Relaxed point defects in CuHgAgGeTe4 (I-4)

Each is one defect in a periodic cell, named by the atoms that it adds and removes. Nearby atoms may have rearranged, and its site needn't be the most stable one. Unless it was free, the lattice is the bulk crystal's, which may come from another functional.

Ag in place of one Hg atom (Ag13Cu12Ge12Hg11Te48, charge -1), relaxed in r2SCAN:
96
Lattice="-9.488 -9.488 -6.0852 9.488 -9.488 -6.0852 6.3253 -6.3253 12.1704" pbc="T T T"
Te 1.543 -17.585 -10.655
Ag -0.023 -15.86 -9.09
Te 1.728 -20.558 -7.56
Te -4.56 -14.283 -7.6
Te 1.775 -14.298 -7.601
Ag -0.006 -18.966 -6.098
Cu -3.166 -15.806 -6.094
Cu 3.145 -15.814 -6.056
Hg 0.005 -12.652 -6.1
Hg -6.327 -12.642 -6.102
Hg 6.329 -12.625 -6.08
Cu -3.177 -9.477 -6.072
Cu 3.146 -9.472 -6.074
Cu 9.472 -9.471 -6.066
Te 4.685 -20.754 -4.594
Te 1.593 -17.247 -4.62
Te -1.624 -14.428 -4.578
Te 4.706 -14.42 -4.586
Te -4.691 -10.892 -4.567
Te 1.639 -10.891 -4.568
Te 7.954 -10.876 -4.553
Te -1.625 -8.092 -4.581
Te 4.699 -8.088 -4.589
Ag 3.153 -18.968 -3.064
Ge 0.043 -15.833 -3.074
Ge 6.33 -15.809 -3.044
Ag -3.157 -12.68 -3.036
Ag 3.178 -12.67 -3.031
Ag 9.514 -12.648 -3.013
Ge -6.343 -9.527 -3.02
Ge 0.004 -9.491 -3.047
Ge 6.341 -9.446 -3.019
Ag -3.166 -6.352 -3.028
Ag 3.165 -6.344 -3.037
Te 4.927 -23.775 -1.519
Te 4.933 -17.451 -1.52
Te -1.39 -17.442 -1.538
Te 1.38 -14.172 -1.508
Te 7.701 -14.168 -1.507
Te -1.395 -11.12 -1.515
Te 4.934 -11.116 -1.525
Te -4.953 -7.853 -1.513
Te 7.733 -7.896 -1.457
Te 1.377 -7.85 -1.503
Te -1.404 -4.794 -1.514
Hg 3.149 -22.115 -0.032
Cu 6.309 -18.965 0.017
Hg -3.159 -15.812 -0.044
Hg 3.163 -15.799 -0.022
Hg 9.487 -15.793 -0.015
Cu -0.015 -12.637 0.014
Cu 6.314 -12.629 0.019
Cu 12.614 -12.627 -0.025
Hg -3.176 -9.478 -0.017
Hg 3.179 -9.475 -0.016
Cu -0.017 -6.308 0.014
Te 7.902 -11.229 1.447
Te 4.799 -20.383 1.524
Te 1.535 -17.582 1.496
Te 7.868 -17.581 1.501
Te -1.534 -14.056 1.509
Te 4.799 -14.052 1.512
Te 11.121 -14.042 1.518
Te 1.54 -11.254 1.502
Te -1.531 -7.729 1.515
Te 4.811 -7.721 1.516
Te 1.534 -4.929 1.51
Ge 3.159 -18.98 3.037
Ge 9.485 -18.983 3.043
Ag -0.001 -15.837 3.047
Ag 6.332 -15.837 3.049
Ag 12.644 -15.83 3.044
Ge -3.173 -12.654 3.028
Ge 3.165 -12.657 3.037
Ge 9.451 -12.63 3.009
Ag 6.35 -9.542 3.025
Ge 3.168 -6.334 3.034
Ag -0.002 -9.515 3.051
Te 4.544 -17.343 4.577
Te 10.863 -17.342 4.581
Te 1.764 -14.286 4.571
Te 8.092 -14.283 4.567
Te -1.791 -11.021 4.578
Te 4.534 -11.008 4.574
Te 10.858 -11.013 4.561
Te 1.762 -7.96 4.569
Te 4.535 -4.694 4.576
Hg -0.015 -12.652 6.081
Hg 6.322 -12.639 6.062
Cu 3.146 -9.472 6.102
Cu 9.469 -9.472 6.085
Te 1.633 -10.892 7.602
Te 7.956 -10.886 7.597
Te 4.702 -8.088 7.588
Ge 6.322 -9.491 9.125
Te 7.696 -7.85 10.667

Cu in place of one Hg atom (Ag12Cu13Ge12Hg11Te48, charge -1), relaxed in r2SCAN:
96
Lattice="-9.488 -9.488 -6.0852 9.488 -9.488 -6.0852 6.3253 -6.3253 12.1704" pbc="T T T"
Te 1.519 -17.576 -10.64
Ag -0.054 -15.873 -9.045
Te -4.53 -14.307 -7.59
Te 1.776 -14.298 -7.587
Te 1.638 -20.453 -7.451
Cu 0.006 -18.967 -6.098
Cu -3.108 -15.852 -6.109
Cu 3.111 -15.877 -6.05
Hg -6.306 -12.664 -6.088
Hg 0.006 -12.652 -6.088
Hg 6.311 -12.636 -6.053
Cu -3.182 -9.482 -6.062
Cu 9.474 -9.479 -6.065
Te 1.482 -17.335 -4.726
Te 4.676 -20.755 -4.595
Te 4.673 -14.457 -4.586
Te -1.627 -14.422 -4.57
Te 1.638 -10.869 -4.575
Te 7.964 -10.89 -4.551
Te -1.622 -8.085 -4.584
Te 4.726 -8.086 -4.561
Te -4.717 -10.879 -4.545
Ag 3.116 -18.93 -3.126
Ge 0.033 -15.858 -3.098
Ge 6.321 -15.808 -3.031
Ag -3.164 -12.665 -3.041
Ag 3.174 -12.666 -3.048
Ag 9.535 -12.609 -2.959
Ge -6.378 -9.513 -2.992
Ge 0.008 -9.474 -3.039
Ge 6.376 -9.456 -2.991
Ag -3.163 -6.338 -3.037
Ag 3.17 -6.336 -3.039
Te 4.929 -23.769 -1.513
Te 4.912 -17.462 -1.534
Te -1.399 -17.447 -1.542
Te 1.386 -14.196 -1.532
Te 7.694 -14.157 -1.491
Te -1.389 -11.113 -1.515
Te 4.938 -11.123 -1.529
Te -4.945 -7.852 -1.52
Te 1.389 -7.843 -1.492
Te -1.404 -4.783 -1.506
Te 7.839 -8.007 -1.353
Hg 3.152 -22.109 -0.019
Cu -0.014 -18.952 0.003
Cu 6.301 -18.964 0.018
Hg -3.162 -15.805 -0.047
Hg 3.187 -15.782 -0.016
Hg 9.494 -15.781 -0.011
Cu -0.005 -12.65 -0.001
Cu 12.581 -12.601 -0.042
Hg -3.177 -9.478 -0.006
Hg 3.193 -9.481 -0.012
Cu -0.015 -6.302 0.02
Cu 6.367 -12.56 0.052
Te 8.023 -11.12 1.359
Te 4.808 -20.387 1.545
Te 1.549 -17.574 1.501
Te 7.863 -17.576 1.502
Te -1.531 -14.052 1.504
Te 4.833 -14.018 1.507
Te 11.128 -14.033 1.522
Te 1.542 -11.262 1.496
Te -1.534 -7.72 1.519
Te 4.813 -7.713 1.508
Te 1.517 -4.908 1.535
Ge 3.163 -18.98 3.048
Ge 9.483 -18.979 3.049
Ag 0.004 -15.825 3.042
Ag 6.333 -15.818 3.048
Ag 12.643 -15.826 3.046
Ge -3.172 -12.65 3.028
Ge 3.178 -12.649 3.037
Ge 9.473 -12.589 2.993
Ag 6.379 -9.558 2.971
Ag -0.001 -9.513 3.041
Ge 3.167 -6.321 3.032
Te 8.106 -14.25 4.548
Te 4.547 -17.339 4.583
Te 10.864 -17.337 4.588
Te 1.775 -14.276 4.571
Te -1.789 -11.017 4.579
Te 4.563 -10.995 4.553
Te 10.881 -10.99 4.559
Te 1.765 -7.953 4.567
Te 4.521 -4.671 4.579
Cu 9.476 -15.773 6.097
Hg -0.018 -12.656 6.091
Hg 6.332 -12.635 6.058
Cu 3.153 -9.476 6.092
Te 1.632 -10.882 7.595
Te 7.964 -10.88 7.599
Te 4.7 -8.089 7.591
Ge 6.33 -9.484 9.132
Te 7.72 -7.855 10.674
